Relaxed structures from a DFT study of AlFI adsorbed on Al/Ir-terminated IrAl(110)

They can include metastable forms and reference structures, such as a clean host or a free molecule. Learned potentials proposed many of the starting structures, and made any amorphous part.

A slab (Al33FIIr32), relaxed in rev-vdW-DF2 with the first 32 atoms held:
67
Lattice="10.4141 0 0 -3.4714 9.8185 0 0 0 25" pbc="T T F"
Ir 0.868 1.227 6
Al 3.471 1.227 6
Ir 6.075 1.227 6
Al 8.678 1.227 6
Al 0 3.682 6
Ir 2.603 3.682 6
Al 5.207 3.682 6
Ir 7.81 3.682 6
Ir -0.868 6.136 6
Al 1.736 6.136 6
Ir 4.339 6.136 6
Al 6.943 6.136 6
Al -1.736 8.591 6
Ir 0.868 8.591 6
Al 3.471 8.591 6
Ir 6.075 8.591 6
Al 0 0 8.126
Ir 2.603 0 8.126
Al 5.207 0 8.126
Ir 7.81 0 8.126
Ir -0.868 2.455 8.126
Al 1.736 2.455 8.126
Ir 4.339 2.455 8.126
Al 6.943 2.455 8.126
Al -1.736 4.909 8.126
Ir 0.868 4.909 8.126
Al 3.471 4.909 8.126
Ir 6.075 4.909 8.126
Ir -2.603 7.364 8.126
Al 0 7.364 8.126
Ir 2.603 7.364 8.126
Al 5.207 7.364 8.126
Ir 0.89 1.206 10.211
Ir 6.05 1.248 10.217
Ir 2.627 3.668 10.217
Ir 7.807 3.686 10.193
Ir -0.87 6.136 10.198
Ir 4.34 6.138 10.193
Ir 0.837 8.607 10.21
Ir 6.071 8.592 10.199
Al 3.475 1.238 10.3
Al 8.679 1.229 10.267
Al 0 3.681 10.274
Al 5.215 3.698 10.296
Al 1.733 6.141 10.267
Al 6.942 6.141 10.263
Al -1.754 8.569 10.277
Al 3.465 8.594 10.274
Ir 7.81 0.015 12.274
Ir 9.535 2.452 12.272
Ir 0.875 4.919 12.274
Ir 6.1 4.953 12.28
Ir 7.788 7.341 12.283
Ir 2.597 7.358 12.273
Ir 4.346 2.475 12.378
Ir -0.877 9.816 12.367
Al 1.687 2.466 12.452
Al 6.967 2.478 12.479
Al -1.718 4.906 12.544
Al 3.477 4.946 12.482
Al -0.006 7.356 12.509
Al 5.189 7.385 12.544
Al 1.754 9.782 12.452
Al 6.93 9.816 12.51
Al 2.782 0.273 14.693
I 4.311 2.408 15.178
F -1.133 9.462 16.164

A slab (Al33FIIr32), relaxed in rev-vdW-DF2 with the first 32 atoms held:
67
Lattice="10.4141 0 0 -3.4714 9.8185 0 0 0 25" pbc="T T F"
Ir 0.868 1.227 6
Al 3.471 1.227 6
Ir 6.075 1.227 6
Al 8.678 1.227 6
Al 0 3.682 6
Ir 2.603 3.682 6
Al 5.207 3.682 6
Ir 7.81 3.682 6
Ir -0.868 6.136 6
Al 1.736 6.136 6
Ir 4.339 6.136 6
Al 6.943 6.136 6
Al -1.736 8.591 6
Ir 0.868 8.591 6
Al 3.471 8.591 6
Ir 6.075 8.591 6
Al 0 0 8.126
Ir 2.603 0 8.126
Al 5.207 0 8.126
Ir 7.81 0 8.126
Ir -0.868 2.455 8.126
Al 1.736 2.455 8.126
Ir 4.339 2.455 8.126
Al 6.943 2.455 8.126
Al -1.736 4.909 8.126
Ir 0.868 4.909 8.126
Al 3.471 4.909 8.126
Ir 6.075 4.909 8.126
Ir -2.603 7.364 8.126
Al 0 7.364 8.126
Ir 2.603 7.364 8.126
Al 5.207 7.364 8.126
Ir 0.91 1.197 10.216
Ir 6.085 1.235 10.192
Ir 2.609 3.681 10.205
Ir 7.811 3.681 10.191
Ir -0.872 6.124 10.192
Ir 4.303 6.162 10.222
Ir 0.863 8.594 10.217
Ir 6.077 8.587 10.204
Al 3.488 1.246 10.283
Al 8.701 1.236 10.262
Al 0 3.658 10.262
Al 5.21 3.695 10.275
Al 1.729 6.13 10.29
Al 6.931 6.129 10.274
Al -1.748 8.569 10.282
Al 3.475 8.6 10.29
Ir 7.857 0.041 12.268
Ir -0.854 2.445 12.28
Ir 4.37 2.48 12.293
Ir 0.845 4.853 12.269
Ir 6.079 4.906 12.283
Ir 7.797 7.326 12.291
Al 5.258 0.042 12.379
Al -0.024 7.303 12.382
Ir 2.631 7.345 12.357
Ir -0.845 9.802 12.361
Al 0.03 0.005 12.533
Al 1.74 2.425 12.532
Al 3.478 4.895 12.513
Al 5.223 7.362 12.512
Al 6.977 2.486 12.56
Al 8.661 4.867 12.56
Al -0.29 9.435 14.615
I 1.964 7.827 15.007
F -0.718 9.757 16.185

A slab (Al33FIIr32), relaxed in rev-vdW-DF2 with the first 32 atoms held:
67
Lattice="10.4141 0 0 -3.4714 9.8185 0 0 0 25" pbc="T T F"
Ir 0.868 1.227 6
Al 3.471 1.227 6
Ir 6.075 1.227 6
Al 8.678 1.227 6
Al 0 3.682 6
Ir 2.603 3.682 6
Al 5.207 3.682 6
Ir 7.81 3.682 6
Ir -0.868 6.136 6
Al 1.736 6.136 6
Ir 4.339 6.136 6
Al 6.943 6.136 6
Al -1.736 8.591 6
Ir 0.868 8.591 6
Al 3.471 8.591 6
Ir 6.075 8.591 6
Al 0 0 8.126
Ir 2.603 0 8.126
Al 5.207 0 8.126
Ir 7.81 0 8.126
Ir -0.868 2.455 8.126
Al 1.736 2.455 8.126
Ir 4.339 2.455 8.126
Al 6.943 2.455 8.126
Al -1.736 4.909 8.126
Ir 0.868 4.909 8.126
Al 3.471 4.909 8.126
Ir 6.075 4.909 8.126
Ir -2.603 7.364 8.126
Al 0 7.364 8.126
Ir 2.603 7.364 8.126
Al 5.207 7.364 8.126
Ir 0.842 1.242 10.217
Ir 6.076 1.225 10.193
Ir 2.579 3.705 10.211
Ir 7.833 3.662 10.217
Ir -0.839 6.122 10.211
Ir 4.341 6.138 10.198
Ir 0.868 8.594 10.198
Ir 6.071 8.592 10.193
Al 3.469 1.23 10.275
Al 8.668 1.213 10.296
Al -0.006 3.673 10.299
Al 5.204 3.681 10.267
Al 6.946 6.135 10.274
Al 1.752 6.16 10.277
Al -1.735 8.588 10.267
Al 3.469 8.588 10.263
Ir 4.345 2.461 12.272
Ir 6.07 4.898 12.273
Ir -2.602 7.373 12.272
Ir 2.62 7.391 12.282
Ir -0.881 9.812 12.274
Ir 4.309 9.778 12.28
Ir 9.53 2.44 12.378
Ir 0.871 4.915 12.367
Al 5.183 0.007 12.544
Al 1.779 2.447 12.452
Al 6.913 2.435 12.48
Al 3.479 4.915 12.509
Al 8.654 4.949 12.452
Al 5.219 7.346 12.544
Al 0.001 7.375 12.51
Al 6.931 9.786 12.48
Al 0.687 4.639 14.694
I -0.831 2.498 15.179
F 1.137 5.267 16.163

A slab (Al33FIIr32), relaxed in rev-vdW-DF2 with the first 32 atoms held:
67
Lattice="10.4141 0 0 -3.4714 9.8185 0 0 0 25" pbc="T T F"
Ir 0.868 1.227 6
Al 3.471 1.227 6
Ir 6.075 1.227 6
Al 8.678 1.227 6
Al 0 3.682 6
Ir 2.603 3.682 6
Al 5.207 3.682 6
Ir 7.81 3.682 6
Ir -0.868 6.136 6
Al 1.736 6.136 6
Ir 4.339 6.136 6
Al 6.943 6.136 6
Al -1.736 8.591 6
Ir 0.868 8.591 6
Al 3.471 8.591 6
Ir 6.075 8.591 6
Al 0 0 8.126
Ir 2.603 0 8.126
Al 5.207 0 8.126
Ir 7.81 0 8.126
Ir -0.868 2.455 8.126
Al 1.736 2.455 8.126
Ir 4.339 2.455 8.126
Al 6.943 2.455 8.126
Al -1.736 4.909 8.126
Ir 0.868 4.909 8.126
Al 3.471 4.909 8.126
Ir 6.075 4.909 8.126
Ir -2.603 7.364 8.126
Al 0 7.364 8.126
Ir 2.603 7.364 8.126
Al 5.207 7.364 8.126
Ir 0.877 1.22 10.199
Ir 6.063 1.232 10.212
Ir 2.614 3.676 10.199
Ir 7.808 3.685 10.198
Ir -0.872 6.138 10.198
Ir 4.344 6.133 10.194
Ir 0.86 8.601 10.212
Ir 6.08 8.588 10.194
Al 3.479 1.222 10.31
Al 8.678 1.229 10.255
Al -0.002 3.683 10.273
Al 5.214 3.687 10.266
Al 1.734 6.136 10.255
Al 6.943 6.136 10.275
Al -1.739 8.583 10.266
Al 3.467 8.594 10.281
Ir 2.603 0.008 12.34
Ir 7.845 0.015 12.263
Ir 9.524 2.446 12.266
Ir 4.331 2.453 12.34
Ir 0.868 4.933 12.266
Ir 6.069 4.903 12.276
Ir 2.601 7.326 12.263
Ir -2.6 7.372 12.276
Al 6.918 2.442 12.539
Al 1.687 2.489 12.459
Al -1.732 4.907 12.509
Al 0.004 7.392 12.539
Al 5.202 7.368 12.498
Al 0.026 0.013 12.554
Al 3.468 4.881 12.554
Al 1.844 9.742 12.736
Al 3.55 1.171 14.369
F 5.013 0.137 14.63
I 2.492 1.904 16.502

A slab (Al33FIIr32), relaxed in rev-vdW-DF2 with the first 32 atoms held:
67
Lattice="10.4141 0 0 -3.4714 9.8185 0 0 0 25" pbc="T T F"
Ir 0.868 1.227 6
Al 3.471 1.227 6
Ir 6.075 1.227 6
Al 8.678 1.227 6
Al 0 3.682 6
Ir 2.603 3.682 6
Al 5.207 3.682 6
Ir 7.81 3.682 6
Ir -0.868 6.136 6
Al 1.736 6.136 6
Ir 4.339 6.136 6
Al 6.943 6.136 6
Al -1.736 8.591 6
Ir 0.868 8.591 6
Al 3.471 8.591 6
Ir 6.075 8.591 6
Al 0 0 8.126
Ir 2.603 0 8.126
Al 5.207 0 8.126
Ir 7.81 0 8.126
Ir -0.868 2.455 8.126
Al 1.736 2.455 8.126
Ir 4.339 2.455 8.126
Al 6.943 2.455 8.126
Al -1.736 4.909 8.126
Ir 0.868 4.909 8.126
Al 3.471 4.909 8.126
Ir 6.075 4.909 8.126
Ir -2.603 7.364 8.126
Al 0 7.364 8.126
Ir 2.603 7.364 8.126
Al 5.207 7.364 8.126
Ir 0.893 1.207 10.231
Ir 6.049 1.243 10.212
Ir 2.628 3.662 10.212
Ir 7.805 3.687 10.203
Ir 4.346 6.133 10.203
Ir -0.89 6.152 10.205
Ir 0.841 8.607 10.231
Ir 6.097 8.575 10.205
Al 3.469 1.223 10.314
Al 8.666 1.228 10.265
Al -0.002 3.689 10.26
Al 5.221 3.702 10.255
Al 1.741 6.125 10.264
Al 6.938 6.129 10.283
Al -1.733 8.594 10.268
Al 3.479 8.591 10.261
Ir 9.522 2.469 12.27
Ir 0.859 4.91 12.264
Ir 6.067 4.898 12.292
Ir 2.625 7.347 12.27
Ir -2.574 7.412 12.324
Ir 4.342 9.811 12.264
Al 1.676 2.509 12.437
Ir 4.354 2.475 12.352
Al 1.807 9.781 12.438
Al 10.338 0.051 12.457
Al 6.944 2.43 12.549
Al -1.732 4.907 12.496
Al 3.448 4.902 12.548
Al 0.074 7.308 12.454
Al 5.203 7.367 12.499
Ir -0.871 9.817 12.475
Al 3.612 1.439 14.333
I -1.826 8.396 14.772
F 3.518 1.324 15.984
